Relaxed structures from a DFT study of a Ge dangling bond (backed by three Ge) near the interface of Al2O3 on Ge(001)

They can include metastable forms and reference structures, such as a clean host or a free molecule. Learned potentials proposed many of the starting structures, and made any amorphous part.

A periodic cell (Al104Ge192H7O180, charge +1), relaxed in HSE06:
483
Lattice="11.3521 11.3521 0 -11.3521 11.3521 0 0.9681 0.4424 29.8057" pbc="T T T"
O -2.812 8.736 0.069
O 8.543 8.744 0.072
Ge -6.338 10.563 0.445
Ge 5.006 10.562 0.441
Ge -9.282 13.309 0.509
Ge 2.06 13.32 0.515
Ge -6.963 15.589 0.473
Ge 4.381 15.583 0.479
Ge -0.755 4.879 0.738
Ge -3.871 12.777 0.677
Ge 7.466 12.776 0.678
Ge -0.761 16.233 0.738
Ge 1.077 6.555 0.807
Ge -3.886 7.452 0.816
Ge 7.472 7.46 0.819
Ge 1.071 17.909 0.794
Ge -1.462 21.069 0.847
Ge -1.47 9.716 0.851
Ge 0.312 3.041 1.924
Ge -8.012 11.656 1.901
Ge 3.337 11.661 1.902
Ge -5.372 14.298 1.912
Ge 5.969 14.291 1.923
Ge 0.303 14.398 1.929
Ge 3.071 17.108 1.949
Ge 3.078 5.754 1.953
Ge -5.511 8.803 1.99
Ge 5.842 8.807 1.993
Ge -2.508 5.853 2.097
Ge 0.248 8.488 2.067
Ge -2.507 17.212 2.101
Ge 0.249 19.839 2.068
Ge -2.572 11.422 2.182
Ge 8.784 11.426 2.175
Ge -9.597 10.128 3.228
Ge 1.751 10.128 3.228
Ge -6.887 7.264 3.332
Ge 4.468 7.265 3.335
Ge -1.062 1.56 3.384
Ge -4.02 4.416 3.369
Ge -1.066 12.91 3.385
Ge -4.019 15.771 3.367
Ge 1.762 4.323 3.466
Ge -4.014 10.019 3.543
Ge 7.34 10.026 3.546
Ge -6.721 12.959 3.489
Ge 4.626 12.953 3.503
Ge 1.756 15.681 3.467
Ge -1.171 7.245 3.612
Ge -1.167 18.599 3.616
Ge -2.551 2.984 4.781
Ge -5.422 5.864 4.786
Ge 5.932 5.862 4.788
Ge -8.27 8.691 4.773
Ge 3.078 8.688 4.772
Ge -10.99 11.493 4.788
Ge 0.358 11.492 4.788
Ge -2.556 14.335 4.779
Ge 0.308 5.76 4.871
Ge -5.376 11.499 4.911
Ge 5.978 11.499 4.929
Ge -8.189 14.31 4.907
Ge 3.155 14.315 4.909
Ge 0.309 17.116 4.879
Ge -2.586 8.66 4.974
Ge -2.583 20.015 4.978
Ge 1.691 7.249 6.245
Ge -6.837 10.068 6.246
Ge 1.696 18.608 6.247
Ge -1.139 4.37 6.259
Ge -4.014 7.216 6.308
Ge -1.107 10.113 6.258
Ge 4.507 10.058 6.254
Ge -9.616 12.885 6.291
Ge -3.938 12.928 6.274
Ge 1.728 12.885 6.289
Ge 7.423 12.935 6.285
Ge -1.146 15.721 6.256
Ge -6.794 15.785 6.263
Ge 4.553 15.793 6.261
Ge -4.014 18.567 6.309
Ge -1.099 21.467 6.262
Ge 0.282 2.965 7.685
Ge -2.557 5.791 7.683
Ge 3.124 5.835 7.677
Ge -5.426 8.669 7.692
Ge 0.263 8.652 7.68
Ge 5.922 8.657 7.7
Ge -8.214 11.464 7.709
Ge -2.524 11.514 7.701
Ge 3.125 11.463 7.709
Ge 8.843 11.518 7.707
Ge -5.381 14.347 7.683
Ge 0.271 14.314 7.681
Ge 5.972 14.365 7.68
Ge -2.557 17.141 7.684
Ge 3.128 17.199 7.681
Ge 0.275 20.009 7.687
Ge -1.108 1.575 9.143
Ge -3.964 4.406 9.12
Ge 1.707 4.401 9.104
Ge -1.158 7.225 9.115
Ge 4.519 7.233 9.12
Ge -6.828 7.262 9.116
Ge -3.979 10.086 9.102
Ge 1.674 10.061 9.1
Ge 7.375 10.086 9.09
Ge -6.792 12.904 9.114
Ge -1.129 12.921 9.134
Ge 4.562 12.907 9.091
Ge -3.958 15.734 9.114
Ge 1.695 15.758 9.086
Ge -1.155 18.579 9.108
Ge 1.699 21.417 9.104
Ge 3.095 2.933 10.539
Ge 0.287 5.819 10.545
Ge 5.967 5.806 10.499
Ge -2.595 8.642 10.541
Ge 3.08 8.65 10.509
Ge 8.761 8.646 10.524
Ge 0.281 11.491 10.529
Ge 6.005 11.533 10.546
Ge 11.678 11.499 10.533
Ge 3.1 14.298 10.495
Ge 8.783 14.326 10.537
Ge 0.287 17.171 10.54
Ge 5.975 17.216 10.505
Ge 3.09 20.007 10.534
Ge -5.357 11.516 10.57
Ge -2.563 14.319 10.555
Ge 4.553 15.747 11.823
Ge -1.129 4.36 11.936
Ge -6.848 10.092 11.918
Ge -1.177 10.098 11.915
Ge 4.512 10.085 11.859
Ge 10.191 10.119 11.871
Ge -6.783 15.703 11.882
Ge 1.705 1.525 12.049
Ge 7.334 7.213 11.958
Ge -4.028 7.269 12.021
Ge 1.68 7.277 11.982
Ge -3.934 12.922 12.044
Ge 1.704 12.873 11.975
Ge 7.423 12.933 12.034
Ge -1.12 15.715 11.95
Ge 1.674 18.622 11.981
Ge 3.155 17.115 13.25
Ge -2.535 5.795 13.333
Ge 3.157 5.769 13.255
Ge 5.858 8.675 13.303
Ge 5.941 14.442 13.338
Ge -2.561 17.122 13.337
Ge 0.216 20.116 13.331
Ge 0.146 2.866 13.438
Ge -5.513 8.731 13.42
Ge 0.247 8.773 13.375
Ge 3.165 11.452 13.378
Ge 8.922 11.506 13.424
Ge -5.42 14.343 13.423
Ge 0.258 14.254 13.41
Ge -8.191 11.425 13.481
Ge -2.503 11.463 13.463
Ge 1.699 4.35 14.591
Ge 7.325 10.1 14.622
Ge 4.497 7.176 14.736
Ge -1.195 7.32 14.705
Ge 4.657 12.871 14.72
Ge 1.794 15.674 14.671
Ge -1.207 18.659 14.676
Ge -3.865 15.639 14.84
Ge 7.455 15.738 14.829
Ge 4.428 18.538 14.762
Ge 1.714 10.115 14.883
Ge -4.135 10.223 14.853
Ge -6.708 12.83 14.93
Ge 1.57 21.491 14.892
Ge -1.007 12.793 15
Ge 10.084 12.98 15.141
Ge 0.328 17.202 15.83
Ge 0.387 5.918 15.872
Ge 2.935 2.805 16.034
Ge 6.291 6.052 15.999
Ge -2.809 8.631 16.037
Ge 8.536 8.582 16.047
Ge 6.434 11.865 15.997
Ge -5.113 6.128 16.063
Ge 3.115 14.148 16.117
Ge 2.641 19.638 16.073
Ge 2.824 8.332 16.16
Ge -2.892 13.784 16.174
Ge -4.819 12.132 16.403
Ge 7.909 13.855 16.404
Ge 0.51 0.41 16.563
Ge 0.729 11.713 16.577
O 7.457 7.24 16.701
O -4.031 7.446 16.739
O 1.517 7.059 16.845
O 1.388 18.391 16.809
H -0.396 16.49 16.988
O 1.688 1.892 17.075
H -0.303 5.218 17.056
O 1.793 13.231 17.095
O -7.926 9.038 17.391
O 3.603 9.169 17.439
O -2.173 9.526 17.367
O 9.095 9.496 17.389
H 5.896 11.517 17.371
O 6.379 14.54 17.388
O 3.371 3.642 17.55
O -5.248 14.589 17.528
O 3.583 14.904 17.65
O 5.68 5.916 17.693
O 5.792 17.27 17.783
O -2.541 13.977 17.917
O 0.462 10.896 18.064
O 8.696 13.697 18.07
O 0.33 22.324 18.076
O 6.469 9.174 18.201
O -4.964 12.136 18.24
Al -6.4 15.672 18.196
O -5.134 9.381 18.328
Al 5.261 15.624 18.417
Al 1.788 3.148 18.569
Al 1.07 6.735 18.629
Al 6.577 7.383 18.551
Al -4.764 7.548 18.581
Al 1.856 14.524 18.59
Al 0.968 18.095 18.598
Al -6.852 9.107 18.68
Al 4.777 9.201 18.688
Al -4.219 13.831 18.755
O 1.716 16.46 18.786
O 1.722 5.081 18.866
O 0.038 3.069 18.996
Al -2.588 9.35 19.041
Al 8.359 9.37 19.001
Al 7.043 13.781 18.992
O 0.087 14.425 18.986
O 1.456 8.272 19.238
O 5.797 12.621 19.197
O 1.271 19.661 19.195
O -0.622 17.55 19.327
O -0.542 6.183 19.352
O -3.158 7.667 19.354
Al 0.555 9.734 19.407
O -3.231 18.931 19.393
Al 0.341 21.113 19.383
O -6.347 7.693 19.592
O 5.034 7.698 19.567
Al -5.162 10.899 19.595
Al -1.437 13.543 19.552
Al 9.844 13.582 19.561
O -7.023 10.512 19.716
O 6.59 15.311 19.745
O 4.446 4.709 19.791
O 4.346 16.127 19.838
O -1.289 20.497 19.835
O -1.046 9.053 19.861
O 4.478 10.408 19.935
O -3.454 10.509 19.964
O 7.722 10.664 20.046
O -3.174 13.084 20.033
Al -0.222 15.915 20.04
Al -0.121 4.556 20.082
O -4.546 15.025 20.059
O 2.513 2.972 20.189
Al 6.045 11.3 20.212
O 2.502 14.371 20.239
Al 2.684 16.281 20.333
Al -1.579 18.777 20.336
Al 2.771 4.86 20.366
Al -1.476 7.358 20.377
O 8.101 13.264 20.365
O -1.01 12.068 20.519
O 10.246 12.061 20.564
O -1.67 15.068 20.612
O -1.576 3.746 20.712
O 1.433 10.685 20.712
O 1.346 22.053 20.674
Al -8.247 10.533 21.01
O 3.003 6.504 21.114
Al 3.155 10.481 21.124
Al 5.59 15.751 21.137
O 2.937 17.914 21.11
Al -5.702 15.778 21.165
O 1.11 4.893 21.323
Al 4.537 7.507 21.268
O -5.105 11.722 21.349
Al -3.127 11.698 21.288
Al -3.236 14.528 21.294
O 1.022 16.312 21.253
Al 4.513 18.816 21.287
Al 8.522 11.673 21.371
O 5.66 6.139 21.644
Al 0.281 11.785 21.625
Al 11.611 11.788 21.642
Al 8.414 14.479 21.637
O 5.626 17.437 21.7
O -0.201 18.718 21.727
O -2.547 6.911 21.795
O -0.152 7.287 21.765
O -2.586 18.32 21.817
Al 2.703 2.38 21.874
O -7.786 9.033 21.913
O -7.883 12.038 21.919
Al 2.743 13.733 21.879
Al 1.368 17.938 21.934
Al 1.445 6.537 21.966
O 3.533 8.974 22.01
O 6.299 11.541 21.982
O 3.491 12.01 22.025
O -6.859 14.714 22.021
O -5.044 8.405 22.099
O 6.252 8.496 22.121
O 4.583 14.616 22.078
O 0.96 1.89 22.314
Al -4.255 6.85 22.261
Al 7.07 6.949 22.294
O 1.004 13.215 22.323
O 7.281 15.599 22.348
O -2.838 13.104 22.394
O -4.123 15.634 22.383
O 8.804 13.025 22.592
O 8.504 10.332 22.678
O -2.976 10.38 22.689
Al -6.262 12.017 22.698
Al -1.32 7.07 23.079
Al 6.774 9.847 23.122
O -0.086 10.873 23.123
Al 4.949 11.973 23.063
Al -1.334 18.443 23.061
O -0.065 22.225 23.141
Al -4.527 9.638 23.209
O 2.588 3.193 23.526
O 2.577 14.608 23.491
O 1.757 6.648 23.621
O -6.093 10.446 23.563
O 1.714 18.002 23.588
Al -7.419 9.159 23.662
Al 3.876 9.069 23.767
O 5.129 10.385 23.848
Al -7.035 14.781 23.787
Al 4.293 14.81 23.824
Al -1.612 10.274 23.916
O -3.923 6.411 23.953
Al 9.775 10.241 23.956
Al 0.89 14.028 24.022
O -3.966 17.803 23.971
Al 0.899 2.676 24.056
O -1.397 8.469 24.145
O -6.409 13.128 24.109
Al -2.53 13.217 24.089
Al -4.24 15.94 24.118
Al 7.109 15.919 24.118
O -0.985 17.128 24.228
O -1.349 19.804 24.176
O -0.966 5.784 24.264
O 4.842 13.187 24.325
Al 8.87 13.178 24.307
O -1.076 14.225 24.314
O 4.477 19.034 24.344
O -1.057 2.887 24.426
O 4.448 7.601 24.394
Al 1.043 10.905 24.537
O -6.061 16.116 24.515
O 5.294 16.146 24.512
Al 1.081 22.25 24.531
O -8.69 10.046 24.579
O 2.595 10.02 24.627
O -3.966 14.111 24.571
O 7.376 14.117 24.57
Al 0.753 17.254 24.724
Al 0.784 5.908 24.751
O 7.135 9.119 24.847
O -4.237 9.036 24.898
O -2.303 11.632 24.898
O 1.306 1.214 25.044
O 9.046 11.547 24.987
O 1.308 12.577 25.04
O 0.86 4.22 25.187
O 0.835 15.562 25.163
Al -1.427 15.701 25.343
Al -1.404 4.378 25.407
Al 4.899 6.329 25.432
Al -3.693 7.385 25.41
Al 7.635 7.468 25.387
Al 4.875 17.736 25.402
O -0.134 10.05 25.554
O -0.084 21.398 25.567
O -3.189 4.705 25.688
O -3.195 16.048 25.674
Al -0.635 8.261 25.925
Al -6.135 12.775 25.881
Al -0.635 19.603 25.93
O 0.668 6.989 26.14
O -4.745 11.683 26.089
Al 5.182 12.816 26.064
O 0.66 18.329 26.127
O 6.589 11.727 26.174
Al -4.896 9.952 26.327
Al 6.42 9.974 26.279
Al -8.087 10.148 26.329
O -7.611 11.94 26.346
Al -4.049 14.563 26.315
Al 7.318 14.576 26.332
O -2.291 7.62 26.419
Al 3.242 10.149 26.359
O -2.308 18.992 26.411
O -5.03 6.851 26.47
O 6.332 6.88 26.476
O 3.719 11.936 26.455
Al -2.933 11.7 26.644
O 2.761 14.453 26.642
O 2.744 3.097 26.664
O 3.765 5.874 26.716
Al 8.41 11.653 26.717
Al -9.208 12.783 26.725
Al 2.117 12.795 26.738
O -5.715 14.274 26.708
O 3.741 17.241 26.675
O 5.68 14.317 26.825
O -6.466 9.614 26.946
O 8.541 13.475 26.867
Al 0.894 15.177 26.941
O 2.768 19.863 26.937
Al 0.918 3.815 26.965
O 2.761 8.509 26.962
O 4.874 9.614 26.956
O -2.886 13.482 26.983
O -0.92 15.359 27.006
O -0.894 4.032 27.061
O -9.621 10.968 27.208
O 1.694 10.971 27.211
Al 2.133 18.195 27.244
Al 2.147 6.837 27.268
O -3.394 9.979 27.315
O 7.914 9.958 27.327
Al -0.081 10.571 27.404
Al -0.063 21.918 27.41
O 0.592 2.139 27.48
O -1.347 11.748 27.495
O 0.593 13.515 27.491
Al 3.448 4.349 27.607
O -0.634 8.912 27.637
O 9.995 11.72 27.565
Al 3.432 15.718 27.594
O -0.64 20.262 27.637
Al -1.219 13.611 27.753
Al 10.151 13.6 27.756
O 1.754 16.444 27.838
O 1.768 5.089 27.861
Al -2.355 8.668 27.946
Al 8.985 8.665 27.938
Al -4.969 6.816 28.28
Al 6.386 6.83 28.279
Al 3.876 8.622 28.431
Al 3.865 19.966 28.42
O -3.366 7.478 28.894
H -5.804 10.51 28.898
H 5.538 10.51 28.894
O -5.126 16.547 28.873
O 6.244 16.545 28.898
O -3.357 18.822 28.904
O 2.544 7.328 28.972
O -6.122 7.785 29.045
Al -9.203 11.039 28.978
Al 2.125 11.046 28.98
O -8.728 12.708 28.984
O 2.598 12.715 29.001
O 2.526 18.683 28.952
O 5.242 7.799 29.067
H -0.371 5.031 29.174
H -0.377 16.384 29.173
O 0.406 10.798 29.282
O 0.435 22.135 29.282
O 3.958 3.767 29.361
O 3.283 9.927 29.448
O -1.719 13.912 29.435
O 9.578 13.928 29.405
O 3.942 15.135 29.356
O -8.052 9.916 29.45
O -4.057 12.102 29.716
O 7.286 12.103 29.701

A periodic cell (Al104Ge192H7O180, charge -1), relaxed in HSE06:
483
Lattice="11.3521 11.3521 0 -11.3521 11.3521 0 0.9681 0.4424 29.8057" pbc="T T T"
O -2.817 8.739 0.075
O 8.535 8.741 0.075
Ge -6.337 10.555 0.438
Ge 5.015 10.555 0.44
Ge -9.291 13.308 0.523
Ge 2.062 13.308 0.525
Ge -6.965 15.587 0.479
Ge 4.388 15.586 0.48
Ge -0.751 4.877 0.746
Ge -3.884 12.776 0.676
Ge 7.469 12.777 0.677
Ge -0.75 16.228 0.746
Ge 1.08 6.554 0.809
Ge -3.88 7.448 0.817
Ge 1.081 17.905 0.808
Ge -3.88 18.801 0.817
Ge -1.471 9.706 0.861
Ge -1.471 21.059 0.86
Ge 0.314 3.042 1.937
Ge -8.008 11.651 1.899
Ge 3.344 11.651 1.9
Ge -5.377 14.293 1.918
Ge 5.976 14.293 1.92
Ge 0.313 14.394 1.938
Ge 3.08 5.752 1.958
Ge -5.505 8.799 1.99
Ge 5.846 8.798 1.99
Ge 3.081 17.105 1.958
Ge -2.502 5.853 2.102
Ge 0.251 8.483 2.074
Ge -2.502 17.204 2.101
Ge 0.251 19.836 2.072
Ge -2.567 11.426 2.175
Ge 8.786 11.426 2.176
Ge -9.592 10.123 3.231
Ge 1.759 10.122 3.232
Ge -6.876 7.261 3.337
Ge 4.476 7.26 3.338
Ge -1.057 1.555 3.388
Ge -4.012 4.412 3.369
Ge -1.059 12.906 3.39
Ge -4.013 15.763 3.368
Ge 1.769 4.321 3.473
Ge -4.006 10.018 3.541
Ge 7.347 10.017 3.54
Ge -6.72 12.95 3.494
Ge 4.633 12.95 3.495
Ge 1.769 15.674 3.473
Ge -1.162 7.239 3.619
Ge -1.162 18.591 3.617
Ge -2.543 2.981 4.781
Ge -5.41 5.859 4.789
Ge 5.941 5.856 4.789
Ge -8.261 8.687 4.775
Ge 3.091 8.685 4.775
Ge -10.982 11.489 4.79
Ge 0.367 11.487 4.791
Ge -2.547 14.331 4.783
Ge 0.319 5.758 4.877
Ge -5.366 11.495 4.914
Ge 5.987 11.493 4.914
Ge -8.182 14.307 4.912
Ge 3.169 14.306 4.912
Ge 0.318 17.11 4.877
Ge -2.576 8.66 4.976
Ge -2.576 20.011 4.975
Ge 1.706 7.247 6.248
Ge -6.825 10.062 6.249
Ge 4.527 10.059 6.248
Ge 1.705 18.601 6.245
Ge -1.13 4.365 6.258
Ge -4.001 7.211 6.31
Ge -1.094 10.109 6.264
Ge -9.608 12.879 6.293
Ge -3.927 12.922 6.278
Ge 1.742 12.88 6.292
Ge 7.431 12.922 6.273
Ge -1.132 15.717 6.256
Ge -6.782 15.78 6.266
Ge 4.57 15.782 6.263
Ge -4 18.56 6.308
Ge -1.091 21.46 6.26
Ge 0.291 2.962 7.683
Ge -2.538 5.789 7.685
Ge 3.14 5.834 7.679
Ge 0.283 8.649 7.683
Ge -5.41 8.664 7.694
Ge 5.94 8.657 7.694
Ge -8.201 11.462 7.709
Ge -2.509 11.511 7.705
Ge 3.148 11.459 7.706
Ge 8.849 11.513 7.702
Ge -5.367 14.344 7.685
Ge 0.285 14.311 7.681
Ge 5.99 14.345 7.676
Ge -2.543 17.137 7.686
Ge 3.14 17.19 7.676
Ge 0.283 20.003 7.682
Ge -1.101 1.567 9.135
Ge -3.937 4.379 9.107
Ge 1.717 4.397 9.099
Ge -6.815 7.249 9.109
Ge -1.139 7.225 9.118
Ge 4.54 7.24 9.113
Ge -3.963 10.08 9.105
Ge 1.706 10.056 9.095
Ge 7.393 10.078 9.093
Ge -6.778 12.901 9.117
Ge -1.11 12.92 9.135
Ge 4.576 12.903 9.101
Ge -3.937 15.728 9.114
Ge 1.711 15.753 9.088
Ge -1.138 18.573 9.113
Ge 1.708 21.409 9.093
Ge 3.109 2.942 10.531
Ge 0.307 5.816 10.547
Ge 5.987 5.814 10.484
Ge 3.098 8.639 10.515
Ge 8.786 8.645 10.535
Ge -2.561 8.651 10.544
Ge 0.319 11.489 10.512
Ge 3.106 14.291 10.508
Ge 8.814 14.32 10.55
Ge 0.303 17.165 10.546
Ge 5.995 17.181 10.472
Ge 3.102 20.001 10.518
Ge 0.337 22.85 10.518
Ge -5.338 11.517 10.569
Ge 6.013 11.513 10.55
Ge -2.549 14.31 10.559
Ge 4.568 15.746 11.82
Ge -6.839 10.079 11.894
Ge -1.136 10.126 11.905
Ge 4.516 10.077 11.879
Ge 10.232 10.113 11.882
Ge -6.767 15.723 11.859
Ge 1.714 1.52 12.025
Ge -1.086 4.349 11.957
Ge -4 7.219 11.965
Ge 7.356 7.21 11.959
Ge 1.699 7.267 11.991
Ge 1.701 12.877 11.993
Ge 7.442 12.911 12.023
Ge -1.089 15.698 11.954
Ge 1.697 18.622 11.982
Ge -3.913 12.911 12.052
Ge -2.506 5.79 13.328
Ge 3.177 5.761 13.266
Ge -5.458 8.684 13.323
Ge 5.863 8.652 13.311
Ge 5.942 14.401 13.317
Ge -2.528 17.119 13.331
Ge 3.179 17.123 13.261
Ge 0.263 8.771 13.36
Ge 3.138 11.426 13.397
Ge -8.168 11.457 13.438
Ge 8.955 11.504 13.425
Ge -5.411 14.372 13.381
Ge 0.268 20.126 13.363
Ge 0.221 2.877 13.467
Ge -2.421 11.501 13.464
Ge 0.213 14.208 13.454
Ge 7.346 10.09 14.6
Ge 1.797 15.662 14.641
Ge 1.814 4.305 14.67
Ge -1.182 7.336 14.703
Ge -4.111 10.205 14.666
Ge 4.645 12.851 14.719
Ge 4.482 18.561 14.745
Ge -1.175 18.663 14.682
Ge 4.486 7.18 14.766
Ge -6.589 12.749 14.836
Ge -3.838 15.636 14.819
Ge 7.47 15.684 14.778
Ge 1.643 10.146 14.922
Ge 1.656 21.508 14.912
Ge 10.135 12.979 15.143
Ge -1.241 13.014 15.152
Ge 0.412 5.9 15.824
Ge 0.41 17.244 15.826
Ge 6.287 6.028 15.995
Ge -5.087 6.062 15.993
Ge -2.854 8.63 16.006
Ge 8.545 8.577 16.039
Ge 6.445 11.849 15.972
Ge -8.218 14.103 16.109
Ge 3.101 14.146 16.111
Ge 2.781 19.705 16.15
Ge 2.789 8.35 16.151
Ge -3.528 13.702 16.41
Ge 7.93 13.825 16.379
Ge -5.072 11.634 16.475
Ge 0.583 0.433 16.569
Ge 0.561 11.796 16.562
O -3.911 7.264 16.672
O 7.449 7.252 16.682
O 1.503 7.064 16.821
O 1.498 18.414 16.817
H -0.307 5.224 17.01
H -0.307 16.567 17.011
O 1.769 1.891 17.093
O 1.77 13.266 17.095
H 5.928 11.482 17.35
O -2.262 9.489 17.379
O 9.094 9.489 17.39
O -5.003 14.509 17.396
O 6.386 14.488 17.379
O -7.772 9.1 17.473
O 3.591 9.11 17.467
O 3.588 14.897 17.646
O 3.56 3.542 17.654
O 5.777 5.848 17.721
O 5.79 17.192 17.72
O 0.361 10.992 18.075
O -2.661 13.693 18.071
O 8.707 13.671 18.053
O 0.349 22.339 18.079
O -4.879 9.162 18.21
O 6.477 9.156 18.216
Al -6.12 15.58 18.403
Al 5.252 15.57 18.395
Al 6.599 7.347 18.537
Al -4.747 7.353 18.532
Al 1.846 3.14 18.562
Al 0.978 6.755 18.576
Al 1.834 14.494 18.57
Al 0.98 18.099 18.576
Al -6.573 9.174 18.687
Al 4.782 9.17 18.69
O 1.668 5.087 18.814
O 1.685 16.436 18.799
O 0.06 3.053 18.973
Al -2.994 9.367 18.985
Al 8.346 9.359 18.994
Al 7.048 13.748 18.973
Al -4.312 13.774 18.989
O 0.052 14.409 18.985
O 1.256 8.318 19.186
O -5.568 12.618 19.203
O 5.791 12.604 19.211
O 1.249 19.663 19.186
O -0.61 6.203 19.327
O -0.609 17.548 19.327
O -3.215 7.575 19.39
Al 0.342 9.776 19.369
O -3.217 18.918 19.393
Al 0.338 21.122 19.374
Al -1.504 13.577 19.529
Al 9.868 13.57 19.529
O -6.29 7.675 19.569
O 5.057 7.673 19.576
O -4.763 15.306 19.746
O 6.597 15.282 19.735
O 4.35 4.778 19.834
O -1.288 9.158 19.832
O 4.363 16.123 19.824
O -1.293 20.504 19.839
O -6.899 10.391 19.923
O 4.453 10.387 19.927
Al -0.149 4.574 20.014
O -3.638 10.651 20.046
Al -0.161 15.922 20.028
O 7.713 10.645 20.056
O 2.482 3.009 20.226
Al -5.322 11.282 20.197
Al 6.029 11.274 20.215
O 2.489 14.359 20.222
Al 2.692 4.921 20.33
Al -1.571 7.43 20.322
O 8.112 13.229 20.338
Al 2.704 16.272 20.32
Al -1.572 18.776 20.325
O -3.261 13.238 20.359
O 10.269 12.048 20.553
O -1.096 12.055 20.553
O -1.588 3.734 20.664
O 1.355 10.692 20.691
O -1.596 15.087 20.679
O 1.359 22.038 20.691
O 2.941 6.571 21.081
Al -8.255 10.469 21.083
Al 3.093 10.47 21.084
Al -5.745 15.779 21.139
Al 5.614 15.771 21.131
O 2.95 17.919 21.078
O 1.049 4.959 21.28
Al 4.512 7.486 21.256
Al -2.811 11.668 21.345
Al 8.555 11.662 21.341
O 1.057 16.309 21.27
Al 4.522 18.839 21.253
Al 0.263 11.79 21.643
Al 11.625 11.785 21.646
Al -2.955 14.47 21.607
Al 8.4 14.47 21.587
O 5.638 6.123 21.707
O -0.197 7.37 21.716
O 5.646 17.469 21.695
O -0.196 18.712 21.716
O -2.584 6.97 21.815
O -2.585 18.322 21.819
Al 2.723 2.386 21.869
Al 1.381 6.604 21.918
Al 2.721 13.737 21.867
Al 1.388 17.953 21.915
O -7.839 8.983 21.999
O 3.511 8.985 22.003
O -5.096 11.505 21.98
O 6.254 11.504 21.991
O -7.907 11.999 22.01
O 3.444 11.998 22.011
O -5.114 8.498 22.113
O 6.243 8.505 22.116
O -6.79 14.643 22.063
O 4.564 14.643 22.059
O 0.97 1.884 22.324
Al -4.286 6.967 22.277
Al 7.064 6.971 22.283
O 0.968 13.238 22.322
O -4.095 15.569 22.34
O 7.262 15.563 22.33
O -2.54 13.022 22.573
O 8.81 13.025 22.562
O -2.858 10.336 22.67
O 8.499 10.339 22.673
Al -1.323 7.095 23.05
Al -6.448 11.943 23.049
Al -4.597 9.862 23.096
Al 6.759 9.867 23.1
O -0.081 10.883 23.149
Al 4.899 11.941 23.056
Al -1.321 18.446 23.052
O 11.275 10.881 23.15
O 2.576 3.239 23.497
O 2.576 14.591 23.493
O 1.698 6.694 23.58
O 1.7 18.041 23.577
Al -7.497 9.058 23.754
Al 3.855 9.058 23.757
Al -7.055 14.798 23.809
Al 4.297 14.799 23.804
O -3.967 6.43 23.948
O -6.243 10.37 23.86
O 5.108 10.37 23.868
Al 0.897 2.683 24.044
Al -1.596 10.243 23.955
Al 9.76 10.243 23.959
Al 0.897 14.036 24.043
O -3.969 17.785 23.954
Al -4.248 15.931 24.096
Al 7.107 15.928 24.088
O -0.979 5.78 24.229
O -1.354 8.451 24.17
O -0.978 17.131 24.232
O -1.35 19.802 24.17
O -6.525 13.166 24.306
Al -2.486 13.18 24.284
O 4.825 13.169 24.307
Al 8.865 13.181 24.273
O -1.058 2.885 24.418
O 4.422 7.589 24.394
O -1.057 14.238 24.423
O 4.424 18.941 24.392
O -6.055 16.113 24.527
O 5.299 16.113 24.521
O -8.764 10.013 24.633
O 2.587 10.013 24.634
Al 1.044 10.905 24.553
O -3.983 14.105 24.555
O 7.369 14.103 24.552
Al 1.047 22.258 24.556
Al 0.765 5.918 24.72
Al 0.767 17.269 24.72
O -4.222 9.108 24.828
O 7.132 9.112 24.831
O 1.315 1.226 25.049
O -2.322 11.556 24.982
O 9.03 11.561 24.98
O 1.315 12.578 25.046
O 0.865 4.232 25.175
O 0.869 15.584 25.175
Al -1.422 4.386 25.38
Al 4.894 6.331 25.438
Al -3.719 7.458 25.365
Al 7.631 7.462 25.368
Al -1.423 15.739 25.384
Al 4.896 17.682 25.435
O -0.134 10.056 25.577
O -0.136 21.41 25.576
O -3.2 4.695 25.657
O -3.2 16.049 25.663
Al -0.642 8.25 25.928
Al -0.641 19.602 25.929
Al -6.177 12.806 26.047
Al 5.172 12.81 26.047
O 0.662 6.979 26.133
O 0.664 18.331 26.132
O -4.772 11.718 26.166
O 6.577 11.722 26.167
Al -4.938 9.964 26.258
Al 6.412 9.969 26.26
Al -4.048 14.572 26.307
Al 7.303 14.573 26.305
O -2.315 7.628 26.399
Al -8.112 10.143 26.357
Al 3.24 10.144 26.358
O -2.315 18.983 26.4
O -5.017 6.873 26.466
O 6.333 6.876 26.468
O -7.638 11.93 26.458
O 3.714 11.931 26.458
O 2.75 3.095 26.671
O 3.76 5.872 26.721
Al -2.956 11.659 26.711
Al 8.395 11.664 26.71
Al 2.112 12.788 26.749
O 2.751 14.445 26.67
O 3.763 17.222 26.717
Al -9.239 12.789 26.751
O -5.683 14.305 26.812
O 5.666 14.311 26.809
O -6.48 9.601 26.944
O 4.871 9.602 26.947
O -2.832 13.48 26.875
O 8.514 13.483 26.884
Al 0.902 15.184 26.95
Al 0.899 3.832 26.95
O -0.911 4.046 27.038
O 2.752 8.507 26.962
O -0.908 15.399 27.04
O 2.753 19.858 26.961
O -9.666 10.969 27.216
O 1.686 10.97 27.217
Al 2.136 6.836 27.265
O -3.443 9.951 27.312
O 7.908 9.955 27.312
Al 2.139 18.186 27.263
Al -0.094 10.561 27.425
Al -0.095 21.916 27.424
O 0.572 2.161 27.476
O 0.572 13.511 27.474
Al 3.433 4.354 27.623
O -0.654 8.899 27.641
O -1.375 11.729 27.569
O 9.977 11.732 27.567
Al 3.438 15.703 27.62
O -0.654 20.253 27.641
Al -1.221 13.615 27.75
Al 10.129 13.617 27.751
O 1.755 5.091 27.859
Al -2.381 8.655 27.929
Al 8.971 8.659 27.929
O 1.759 16.442 27.858
Al -4.966 6.823 28.273
Al 6.385 6.825 28.276
Al 3.874 8.616 28.425
Al 3.875 19.967 28.424
O -3.359 7.462 28.898
H -5.802 10.504 28.89
H 5.55 10.504 28.891
O -5.122 16.55 28.884
O 6.229 16.548 28.883
O -3.36 18.817 28.897
O 2.542 7.323 28.969
Al -9.226 11.038 28.982
Al 2.126 11.039 28.983
O -8.773 12.714 29.002
O 2.578 12.715 29.005
O 2.544 18.674 28.968
O -6.11 7.794 29.055
O 5.241 7.794 29.058
H -0.366 5.029 29.182
H -0.363 16.379 29.181
O 0.414 10.773 29.29
O 0.413 22.128 29.289
O 3.947 3.77 29.367
O -8.06 9.925 29.438
O 3.292 9.925 29.44
O -1.777 13.941 29.403
O 9.578 13.941 29.407
O 3.948 15.121 29.368
O -4.059 12.099 29.696
O 7.293 12.099 29.699
